Relaxed structures from a DFT study of these cases:
- an O vacancy with added F near the interface of amorphous Al2O3 on amorphous In3GaZn2O8
- an O vacancy near the interface of amorphous Al2O3 on amorphous In3GaZn2O8

They can include metastable forms and reference structures, such as a clean host or a free molecule. Learned potentials proposed many of the starting structures, and made any amorphous part.

A periodic cell (Al52Ga10In30O157Zn20, charge +2), relaxed in r2SCAN:
269
Lattice="11 0 0 0 11 0 0 0 26.1985" pbc="T T T"
O 0.3 10.034 0.217
O 7.523 9.451 0.283
In 8.214 3.517 0.397
O 5.426 7.098 0.385
In 2.523 3.735 0.646
Zn 6.919 0.23 0.814
Zn 3.574 0.339 0.775
O 9.16 5.202 0.974
Ga 5.689 5.267 0.995
O 5.998 3.241 1.136
In 3.425 7.44 1.11
O 1.294 7.714 1.148
In 9.392 9.089 1.09
O 3.824 5.206 1.415
In 0.053 6.013 1.416
Zn 0.033 2.406 1.639
O 9.166 2.237 1.7
O 3.263 9.663 1.729
O 3.295 2.039 1.913
Zn 1.328 9.703 1.955
O 1.007 3.98 2.263
O 5.843 0.121 2.437
O 9.452 7.47 2.41
O 0.866 0.78 2.56
O 8.857 10.512 2.576
O 6.49 5.71 2.689
Zn 8.429 5.724 2.707
In 5.342 2.137 2.777
O 3.953 7.268 3.149
Zn 4.143 5.194 3.409
Ga 10.327 0.085 3.517
Ga 2.343 1.529 3.47
Zn 8.879 2.736 3.526
O 0.58 6.508 3.617
O 0.246 9.43 3.632
In 4.289 9.465 3.557
O 7.168 1.974 3.925
O 9.436 4.521 3.998
Ga 10.207 7.728 4.121
In 7.276 10.707 4.144
O 4.725 3.531 4.203
O 6.159 8.936 4.203
O 3.546 0.363 4.285
In 0.654 4.436 4.318
Zn 2.323 7.118 4.281
O 10.054 1.514 4.596
In 6.422 6.903 4.562
O 2.668 5.288 4.816
O 1.784 2.577 4.88
O 8.548 7.141 5.014
O 2.962 8.706 5.218
Zn 1.198 9.489 5.363
In 6.344 2.88 5.619
O 8.867 10.174 5.568
O 6.864 4.997 5.662
O 10.864 8.101 5.908
Zn 4.344 0.498 6.039
O 6.377 0.5 5.994
In 8.967 5.019 6.049
In 3.183 3.871 6.152
O 0.108 4.836 6.314
O 5.184 6.93 6.268
In 9.181 1.054 6.466
Zn 1.211 1.577 6.513
O 4.555 2.371 6.617
O 8.162 2.968 6.748
In 8.892 8.421 6.834
O 1.228 10.646 6.857
Zn 0.405 6.564 7.062
In 3.886 8.233 7.109
Zn 5.888 5.475 7.308
O 10.653 1.939 7.533
O 4.34 10.285 7.609
O 2.159 2.851 7.716
O 9.375 6.45 7.66
O 1.792 7.748 7.891
O 7.191 8.759 7.997
In 6.462 10.776 8.012
O 4.202 4.722 8.081
Ga 0.934 9.459 8.2
O 8.383 0.565 8.388
In 4.043 2.571 8.692
In 7.82 2.786 8.84
O 10.187 9.176 8.825
O 6.855 4.853 8.931
O 5.984 1.715 8.957
In 0.431 3.061 9.044
O 4.38 7.976 9.218
Zn 8.668 5.624 9.255
O 9.499 3.884 9.693
Zn 2.308 7.514 9.842
O 1.82 9.682 9.816
In 3.942 10.112 9.787
In 6.579 8.103 9.873
O 3.285 1.11 9.988
In 4.837 5.26 10.039
In 9.338 0.096 10.152
O 6.058 10.127 10.252
O 10.889 1.415 10.398
O 1.843 3.735 10.416
Ga 10.178 8.057 10.363
O 8.531 7.186 10.472
Zn 1.516 0.476 10.614
O 4.662 3.305 10.73
O 0.571 6.94 10.683
O 8.022 1.715 10.877
Zn 6.036 1.841 10.975
O 3.232 6.32 11.12
O 6.036 6.508 11.217
Ga 3.041 2.734 11.54
O 9.878 9.537 11.54
In 9.352 3.004 11.779
In 1.476 5.308 11.87
O 3.716 9.482 11.909
Zn 7.887 6.369 12.221
O 2.218 1.214 12.323
Zn 5.607 10.332 12.336
In 4.507 7.483 12.361
O 10.852 4.121 12.508
O 5.425 1.167 12.651
O 7.986 4.484 12.687
O 6.239 8.605 12.773
O 2.881 4.009 12.88
O 10.164 1.423 13.192
Ga 9.924 8.982 13.305
In 2.452 9.543 13.533
Ga 0.972 1.451 13.588
O 8.679 7.623 13.567
O 0.618 8.415 13.79
O 3.399 7.714 14.068
Al 0.052 4.22 14.234
O 1.02 5.653 14.163
Ga 5.962 1.688 14.333
O 5.644 3.6 14.285
Al 7.372 4.051 14.276
Zn 3.85 4.245 14.432
O 7.731 2.279 14.617
In 7.156 8.724 14.618
O 1.35 10.933 14.608
O 0.982 2.831 14.786
O 6.226 10.617 14.791
O 9.401 10.001 14.853
Al 0.75 7.121 14.999
In 9.393 1.159 15.081
O 9.594 4.355 15.236
O 7.272 5.559 15.345
O 3.416 9.719 15.701
O 4.899 1.461 15.921
O 4.068 5.791 15.852
Al 8.961 5.876 15.938
O 10.156 7.229 15.885
Al 3.712 7.648 15.87
O 5.666 7.722 15.933
Al 4.956 10.684 15.991
O 3.006 3.57 16.328
O 1.966 7.031 16.25
Al 9.787 8.954 16.328
Al 1.86 10.54 16.31
Al 5.778 5.85 16.398
Al 1.304 2.656 16.567
O 10.425 1.989 16.716
Al 2.397 5.277 16.687
O 8.066 8.708 16.67
O 2.106 1.141 16.917
O 0.347 9.66 16.919
Al 4.489 2.821 17.02
O 0.668 4.331 17.046
O 5.689 4.154 17.229
Al 9.817 3.599 17.253
O 8.841 5.108 17.539
Al 6.534 8.351 17.503
O 5.429 9.859 17.458
O 7.948 2.748 17.689
O 6.631 6.425 17.935
O 3.876 7.737 17.885
Al 7.245 4.38 18.073
O 2.579 10.199 18.19
O 4.157 2.005 18.54
O 2.572 5.334 18.454
Al 4.077 9.365 18.472
Al 0.856 9.565 18.696
Al 2.498 1.097 18.783
Al 7.806 1.466 18.8
O 1.411 2.59 18.776
O 10.093 3.426 19.094
Al 1.141 4.387 19.068
Al 2.798 6.953 19.065
O 6.417 0.586 19.224
O 1.359 7.949 19.217
O 6.807 8.562 19.256
O 10.157 9.057 19.26
O 9.296 0.843 19.397
O 0.009 5.702 19.42
O 0.779 0.218 19.49
Al 10.859 1.85 19.489
Al 7.179 6.846 19.659
O 7.496 4.573 19.827
Al 9.397 4.975 19.906
Al 10.642 7.382 19.898
O 8.886 6.753 19.981
Al 4.968 1.471 20.068
O 4.5 9.435 20.16
Al 9.421 10.279 20.273
Al 6.288 9.922 20.382
O 3.252 0.826 20.49
O 3.507 6.735 20.673
O 1.81 4.291 20.892
O 5.995 6.301 20.863
O 5.9 2.771 20.975
O 7.918 10.204 21.09
O 0.383 1.9 21.231
Al 6.183 4.553 21.27
Al 0.912 0.193 21.43
O 5.527 0.333 21.455
O 1.941 9.765 21.482
O 9.813 4.601 21.599
O 0.081 7.391 21.619
Al 3.695 10.308 21.563
Al 2.909 5.437 21.685
O 10.364 10.406 21.721
Al 4.932 7.464 21.751
O 6.177 8.742 21.993
Al 1.3 3.08 22.079
O 4.331 4.515 22.245
Al 6.49 1.627 22.334
Al 1.622 8.145 22.378
Al 0.059 5.74 22.515
O 3.561 8.444 22.585
O 8.142 2.273 22.688
Al 7.536 9.578 22.698
O 7.16 4.816 22.801
O 1.854 6.308 22.803
O 2.674 2.383 23.005
Al 8.803 4.091 22.973
O 0.59 4.046 23.328
O 3.906 10.907 23.337
O 0.949 0.386 23.406
Al 10.433 10.019 23.43
Al 4.081 3.313 23.506
O 5.071 6.704 23.545
O 8.96 8.905 23.493
O 7.008 0.082 23.595
O 5.52 2.298 23.697
O 9.739 5.862 23.74
Al 2.564 0.836 23.887
O 0.694 8.786 23.86
Al 6.472 5.794 24.124
Al 4.082 8.038 24.217
Al 8.517 1.51 24.274
Al 9.192 7.362 24.413
Al 5.363 10.877 24.361
O 9.795 0.321 24.591
O 9.306 3.344 24.603
O 7.474 7.117 24.8
O 5.342 9.16 24.837
Al 0.033 3.833 24.969
O 3.939 3.368 25.286
O 2.763 7.994 25.336
Al 0.467 0.588 25.409
O 6.404 4.622 25.456
O 2.28 0.58 25.566
Al 5.641 2.612 25.586
Al 0.955 8.372 25.618
O 7.413 1.8 25.65
O 10.206 7.728 25.802
Al 6.505 8.229 25.807
O 5.149 0.79 25.872
O 0.43 2.324 25.871
O 0.967 4.953 25.962

A periodic cell (Al52Ga10In30O157Zn20), relaxed in r2SCAN:
269
Lattice="11 0 0 0 11 0 0 0 26.1985" pbc="T T T"
O 0.302 10.03 0.19
O 7.524 9.445 0.267
In 8.192 3.519 0.399
O 5.409 7.091 0.355
In 2.511 3.731 0.647
Zn 6.954 0.24 0.819
Zn 3.571 0.344 0.773
O 9.154 5.207 0.938
Ga 5.675 5.26 0.984
O 5.978 3.229 1.124
In 3.41 7.439 1.101
O 1.281 7.707 1.127
In 9.392 9.085 1.098
O 3.812 5.207 1.4
In 0.055 5.992 1.421
Zn 0.022 2.369 1.649
O 9.149 2.239 1.684
O 3.256 9.663 1.707
O 3.283 2.041 1.894
Zn 1.321 9.718 1.948
O 0.988 3.965 2.245
O 5.854 0.129 2.408
O 9.454 7.456 2.397
O 0.857 0.758 2.576
O 8.861 10.528 2.554
O 6.491 5.71 2.657
Zn 8.428 5.716 2.69
In 5.325 2.133 2.789
O 3.959 7.274 3.124
Zn 4.169 5.219 3.407
Ga 2.344 1.519 3.462
Zn 8.883 2.746 3.519
In 4.303 9.472 3.536
Ga 10.301 0.052 3.586
O 0.596 6.494 3.59
O 0.242 9.408 3.608
O 7.166 1.989 3.91
O 9.444 4.535 3.981
Ga 10.221 7.708 4.11
In 7.283 10.723 4.136
O 3.623 0.407 4.247
O 4.743 3.554 4.198
O 6.18 8.946 4.168
In 0.668 4.427 4.316
Zn 2.337 7.122 4.282
O 10.062 1.547 4.587
In 6.45 6.917 4.56
O 2.675 5.293 4.796
O 1.812 2.584 4.863
O 8.569 7.157 5.008
O 2.988 8.73 5.176
Zn 1.212 9.477 5.342
O 8.95 10.201 5.496
In 6.376 2.903 5.621
O 6.883 5.016 5.652
O 10.9 8.083 5.881
Zn 4.388 0.517 6.028
O 6.444 0.521 6.004
In 8.988 5.034 6.049
In 3.223 3.891 6.144
O 5.188 6.943 6.245
O 0.127 4.834 6.312
In 9.173 1.075 6.467
Zn 1.259 1.567 6.488
O 4.591 2.381 6.615
O 8.194 3.003 6.763
In 8.941 8.453 6.831
O 1.292 10.645 6.819
Zn 0.434 6.566 7.075
In 3.914 8.273 7.091
Zn 5.915 5.511 7.305
O 10.697 1.894 7.507
O 9.405 6.468 7.645
O 4.368 10.328 7.602
O 2.188 2.86 7.696
O 1.832 7.771 7.857
O 7.217 8.803 7.959
In 6.491 10.823 8.043
O 4.238 4.727 8.078
Ga 0.958 9.477 8.175
O 8.412 0.623 8.426
In 4.064 2.594 8.699
O 10.213 9.168 8.772
In 7.848 2.83 8.869
O 6.897 4.889 8.934
O 6 1.756 8.995
In 0.436 3.065 8.983
O 4.402 8.017 9.207
Zn 8.71 5.672 9.255
O 9.573 3.95 9.72
Zn 2.388 7.551 9.801
In 6.619 8.131 9.845
O 1.833 9.727 9.795
In 3.952 10.157 9.776
O 3.279 1.161 10.025
In 4.913 5.282 10.032
O 6.077 10.155 10.25
In 9.3 0.161 10.253
Ga 10.229 8.092 10.33
O 10.88 1.486 10.428
O 1.842 3.676 10.396
O 8.585 7.217 10.486
Zn 1.487 0.492 10.611
O 0.637 6.961 10.603
O 4.669 3.347 10.774
O 8.054 1.847 10.928
Zn 6.083 1.949 11.031
O 3.289 6.324 11.097
O 6.088 6.54 11.239
Ga 3.054 2.698 11.546
O 9.98 9.536 11.572
In 1.516 5.295 11.682
In 9.466 3.138 11.801
O 3.718 9.479 11.889
Zn 7.908 6.382 12.216
O 2.217 1.182 12.349
Zn 5.606 10.373 12.281
In 4.553 7.506 12.355
O 5.407 1.195 12.666
O 7.999 4.494 12.698
O 10.87 4.45 12.66
O 6.252 8.676 12.795
O 2.785 4.002 12.882
O 10.169 1.519 13.187
Ga 9.941 8.89 13.307
In 2.412 9.479 13.484
Ga 0.971 1.391 13.612
O 8.663 7.583 13.618
O 0.618 8.23 13.79
O 3.421 7.713 14.057
O 5.618 3.618 14.272
Al 7.35 4.058 14.267
Ga 5.944 1.697 14.352
Al 0.138 4.224 14.366
Zn 3.827 4.269 14.391
O 7.705 2.3 14.637
In 7.168 8.772 14.625
O 1.302 10.837 14.599
O 0.955 2.744 14.831
O 9.414 9.971 14.833
O 1.249 5.467 14.891
O 6.264 10.674 14.855
In 9.36 1.15 15.055
Al 0.771 7.128 15.163
O 9.607 4.346 15.266
O 7.257 5.531 15.377
O 3.443 9.736 15.706
O 4.034 5.816 15.819
O 4.864 1.487 15.936
Al 3.735 7.704 15.861
O 5.668 7.733 15.932
Al 8.947 5.845 15.969
O 10.137 7.219 15.961
Al 4.958 10.714 16.015
O 2.946 3.567 16.332
Al 9.76 8.965 16.344
Al 1.855 10.491 16.304
Al 5.74 5.855 16.397
O 2.018 7.28 16.359
Al 2.304 5.317 16.511
Al 1.27 2.612 16.613
O 10.361 1.919 16.739
O 8.046 8.751 16.696
O 2.08 1.094 16.926
O 0.321 9.657 16.936
Al 4.425 2.842 17.028
O 0.554 4.219 17.151
O 5.631 4.169 17.244
Al 9.774 3.541 17.279
Al 6.511 8.351 17.51
O 5.423 9.875 17.48
O 8.81 5.068 17.569
O 7.879 2.722 17.684
O 6.623 6.426 17.928
O 3.965 7.72 17.93
Al 7.2 4.36 18.07
O 2.568 10.159 18.207
O 2.506 5.347 18.328
O 4.125 1.994 18.547
Al 4.081 9.353 18.491
Al 0.842 9.53 18.7
Al 2.473 1.059 18.79
Al 7.794 1.435 18.791
O 1.381 2.544 18.799
Al 1.136 4.37 19
Al 2.79 6.927 18.998
O 9.989 3.349 19.132
O 6.401 0.572 19.241
O 1.344 7.912 19.215
O 6.801 8.554 19.267
O 10.143 9.017 19.267
O 9.273 0.786 19.389
O 10.984 5.65 19.425
O 0.76 0.183 19.502
Al 10.825 1.815 19.499
Al 7.164 6.828 19.649
O 7.449 4.562 19.825
Al 9.366 4.934 19.892
Al 10.629 7.338 19.887
O 8.869 6.721 19.974
Al 4.949 1.458 20.068
O 4.494 9.415 20.182
Al 9.405 10.236 20.275
Al 6.279 9.911 20.393
O 3.237 0.798 20.495
O 3.487 6.709 20.63
O 1.815 4.263 20.854
O 5.977 6.297 20.857
O 5.872 2.759 20.976
O 7.906 10.187 21.103
O 0.362 1.874 21.239
Al 6.156 4.544 21.263
Al 0.896 0.169 21.433
O 5.511 0.322 21.462
O 1.924 9.74 21.477
O 9.786 4.588 21.595
O 0.056 7.369 21.611
Al 3.677 10.286 21.569
Al 2.891 5.422 21.65
Al 4.908 7.458 21.724
O 10.35 10.381 21.723
O 6.161 8.727 22.001
Al 1.291 3.069 22.053
O 4.315 4.508 22.227
Al 6.472 1.617 22.331
Al 1.601 8.121 22.364
Al 0.035 5.722 22.503
O 3.544 8.422 22.572
O 8.124 2.262 22.677
Al 7.517 9.564 22.709
O 7.139 4.807 22.791
O 1.838 6.286 22.774
O 2.665 2.373 22.986
Al 8.778 4.078 22.964
O 0.579 4.03 23.309
O 3.889 10.888 23.337
O 0.946 0.364 23.401
Al 10.418 10 23.432
Al 4.066 3.31 23.495
O 5.054 6.689 23.529
O 8.945 8.891 23.492
O 6.99 0.073 23.592
O 5.505 2.296 23.687
O 9.726 5.852 23.735
O 0.679 8.762 23.845
Al 2.555 0.835 23.881
Al 6.454 5.787 24.116
Al 4.076 8.022 24.207
Al 8.514 1.514 24.269
Al 9.179 7.35 24.415
Al 5.35 10.866 24.36
O 9.784 0.315 24.574
O 9.292 3.334 24.584
O 7.458 7.109 24.788
O 5.335 9.148 24.822
Al 0.02 3.824 24.958
O 3.922 3.368 25.27
O 2.751 7.988 25.316
Al 0.46 0.584 25.398
O 6.389 4.612 25.441
O 2.273 0.598 25.559
O 7.404 1.796 25.638
Al 5.623 2.603 25.581
Al 0.944 8.364 25.611
O 10.192 7.732 25.79
Al 6.498 8.225 25.803
O 5.134 0.788 25.855
O 0.399 2.313 25.86
O 0.959 4.946 25.94

A periodic cell (Al52Ga10In30O157Zn20, charge +1, net moment 1 μB), relaxed in r2SCAN:
269
Lattice="11 0 0 0 11 0 0 0 26.1985" pbc="T T T"
O 7.557 9.518 0.246
O 0.35 10.103 0.214
In 8.203 3.565 0.442
O 5.41 7.175 0.37
In 2.554 3.735 0.656
Zn 3.642 0.333 0.753
Zn 6.988 0.295 0.807
O 9.185 5.24 0.976
Ga 5.693 5.323 0.996
O 6.034 3.246 1.109
In 3.409 7.468 1.129
In 9.399 9.127 1.12
O 1.283 7.757 1.162
O 3.837 5.231 1.405
In 0.077 6.031 1.452
Zn 0.044 2.399 1.648
O 9.173 2.251 1.687
O 3.273 9.681 1.73
O 3.296 2.029 1.886
Zn 1.339 9.757 1.986
O 1.02 3.975 2.266
O 5.858 0.15 2.377
O 9.446 7.499 2.417
O 0.862 0.792 2.584
O 8.853 10.553 2.575
O 6.497 5.739 2.666
Zn 8.433 5.757 2.72
In 5.356 2.148 2.752
O 3.918 7.262 3.166
Zn 4.122 5.191 3.425
Ga 2.355 1.551 3.476
Zn 8.869 2.725 3.533
Ga 10.316 0.09 3.557
O 0.562 6.504 3.619
O 0.235 9.439 3.643
In 4.246 9.452 3.595
O 7.159 1.972 3.939
O 9.415 4.519 3.991
Ga 10.187 7.729 4.136
In 7.24 10.716 4.143
O 4.717 3.519 4.158
O 6.141 8.934 4.163
O 3.541 0.366 4.281
In 0.633 4.424 4.32
Zn 2.3 7.109 4.325
O 10.038 1.524 4.623
In 6.395 6.907 4.587
O 2.651 5.275 4.826
O 1.766 2.578 4.891
O 8.523 7.133 5.009
O 2.928 8.709 5.239
Zn 1.163 9.49 5.395
In 6.277 2.882 5.62
O 8.832 10.174 5.56
O 6.816 5.002 5.664
O 10.833 8.091 5.911
O 6.314 0.496 5.991
Zn 4.279 0.514 6.064
In 8.93 4.99 6.052
In 3.085 3.909 6.248
O 0.087 4.833 6.307
O 5.143 6.947 6.292
In 9.108 1.051 6.481
Zn 1.144 1.575 6.506
O 4.481 2.393 6.623
O 8.091 2.96 6.761
In 8.856 8.417 6.848
O 1.189 10.648 6.886
Zn 0.358 6.555 7.085
In 3.841 8.246 7.153
Zn 5.826 5.466 7.319
O 10.586 1.958 7.514
O 9.328 6.421 7.653
O 4.265 10.31 7.653
O 2.085 2.811 7.761
O 1.746 7.742 7.908
O 7.13 8.769 7.984
In 6.391 10.771 8.015
O 4.125 4.71 8.095
Ga 0.892 9.458 8.23
O 8.313 0.568 8.417
In 3.952 2.518 8.725
O 10.13 9.134 8.789
In 7.737 2.754 8.865
O 6.782 4.801 8.93
O 5.892 1.68 8.969
In 0.34 2.987 9.094
Zn 8.6 5.572 9.231
O 4.318 8.003 9.261
O 9.412 3.837 9.742
Zn 2.229 7.463 9.86
In 6.504 8.109 9.861
O 1.75 9.644 9.868
In 3.872 10.108 9.865
O 3.167 1.096 10.088
In 4.771 5.197 10.061
In 9.201 0.033 10.216
Ga 10.12 7.998 10.309
O 6.004 10.138 10.318
O 10.764 1.347 10.419
O 8.455 7.164 10.4
O 1.74 3.678 10.453
Zn 1.379 0.387 10.736
O 0.485 6.848 10.664
O 4.569 3.249 10.757
O 7.907 1.666 10.953
Zn 5.929 1.769 10.986
O 3.157 6.263 11.116
O 5.977 6.48 11.187
O 9.84 9.424 11.544
Ga 2.92 2.639 11.571
In 9.273 2.962 11.829
In 1.397 5.237 11.898
O 3.692 9.463 11.99
Zn 7.83 6.326 12.107
In 4.458 7.439 12.331
O 1.992 1.21 12.403
Zn 5.575 10.3 12.44
O 10.785 4.037 12.623
O 5.225 1.15 12.699
O 7.933 4.495 12.655
O 6.206 8.549 12.792
O 2.813 3.936 12.897
O 9.98 1.333 13.249
Ga 9.983 8.703 13.252
O 8.692 7.388 13.531
Ga 0.775 1.341 13.743
O 0.7 8.227 13.714
In 2.486 9.443 13.67
O 3.417 7.507 14.073
Ga 5.708 2.014 14.207
O 5.507 3.865 14.249
Al 7.286 4.162 14.235
O 1.103 5.517 14.232
Al 0.042 4.145 14.343
O 7.545 2.394 14.41
Zn 3.679 4.499 14.413
In 8.631 0.645 14.624
In 7.175 8.468 14.591
O 1.291 10.835 14.649
O 9.46 9.715 14.746
O 6.683 10.571 14.684
O 0.863 2.72 14.957
Al 0.85 7.021 15.014
O 9.669 4.418 15.425
O 7.294 5.565 15.408
O 3.176 9.412 15.766
O 10.27 7.213 15.859
Al 3.681 7.647 15.904
O 5.264 1.527 15.992
O 4.064 5.759 15.951
Al 8.978 5.985 16.009
O 5.665 7.678 15.971
Al 6.285 0.104 16.332
O 1.983 6.946 16.335
Al 9.835 8.9 16.314
Al 1.867 10.481 16.319
O 3.052 3.513 16.429
Al 5.77 5.801 16.444
O 8.13 8.402 16.646
O 8.011 0.384 16.736
Al 1.341 2.632 16.717
Al 2.44 5.237 16.803
O 2.138 1.093 16.941
O 0.327 9.675 16.985
Al 4.57 2.806 17.067
O 0.758 4.373 17.125
O 10.507 2.038 17.195
Al 9.929 3.832 17.286
O 5.745 4.129 17.304
Al 6.566 8.241 17.508
O 5.642 9.946 17.484
O 8.187 3.011 17.6
Al 8.896 1.458 17.742
O 8.941 5.338 17.672
O 3.966 7.781 17.937
O 6.616 6.371 17.981
Al 7.332 4.454 18.108
O 2.626 10.218 18.271
Al 4.17 9.454 18.363
O 4.29 1.867 18.561
O 2.635 5.372 18.56
Al 0.885 9.605 18.732
Al 2.512 1.052 18.781
O 1.572 2.641 18.817
Al 1.158 4.447 19.149
Al 2.842 7.025 19.097
O 10.267 3.603 19.185
O 1.404 8.011 19.277
O 6.763 8.489 19.261
O 10.204 9.136 19.322
O 9.332 0.936 19.356
Al 10.932 1.947 19.436
O 0.827 0.286 19.499
O 0.089 5.829 19.509
Al 7.215 6.786 19.695
O 7.518 4.706 19.88
Al 9.466 5.09 19.933
Al 10.663 7.483 19.958
O 8.916 6.846 20.052
O 4.495 9.508 20.134
Al 4.786 1.683 20.236
Al 9.425 10.402 20.236
Al 6.28 9.739 20.455
O 3.223 0.854 20.609
O 3.521 6.802 20.736
O 5.963 0.527 20.891
O 1.84 4.343 20.947
O 6.011 6.383 20.938
O 5.786 2.93 21.039
O 7.955 10.014 21.005
O 0.404 1.988 21.212
Al 6.201 4.654 21.324
Al 0.887 0.282 21.426
O 1.818 9.76 21.453
Al 3.537 10.192 21.515
O 9.835 4.704 21.638
Al 2.9 5.504 21.736
O 0.035 7.474 21.698
O 10.302 10.569 21.739
Al 4.906 7.479 21.814
O 6.105 8.824 22.05
Al 1.309 3.133 22.109
Al 6.618 1.694 22.23
O 4.336 4.641 22.329
Al 1.562 8.187 22.42
Al 0.051 5.806 22.547
O 3.515 8.53 22.604
O 8.209 2.392 22.689
Al 7.576 9.596 22.666
O 1.833 6.379 22.838
O 7.171 4.902 22.851
O 2.722 2.464 22.996
Al 8.837 4.223 23.019
O 4.035 0.014 23.119
O 1.03 0.459 23.345
O 6.988 0.134 23.405
O 0.606 4.103 23.359
Al 10.425 10.092 23.419
Al 4.138 3.366 23.509
O 8.971 8.968 23.515
O 5.566 2.308 23.636
O 5.054 6.801 23.583
Al 2.662 0.879 23.794
O 9.723 5.92 23.778
O 0.692 8.885 23.888
Al 6.457 5.878 24.16
Al 4.068 8.136 24.248
Al 8.652 1.679 24.278
Al 5.414 10.967 24.274
Al 9.185 7.429 24.444
O 9.87 0.42 24.566
O 9.363 3.413 24.639
O 7.46 7.209 24.8
O 5.336 9.263 24.821
Al 0.094 3.869 25.009
O 3.994 3.389 25.28
Al 0.576 0.618 25.377
O 2.749 8.063 25.35
O 2.396 0.549 25.466
O 6.418 4.7 25.475
O 7.462 1.846 25.596
Al 5.68 2.624 25.563
Al 0.953 8.448 25.648
O 5.189 0.827 25.811
O 10.207 7.803 25.812
Al 6.488 8.321 25.811
O 0.54 2.346 25.873
O 1.012 4.996 25.989
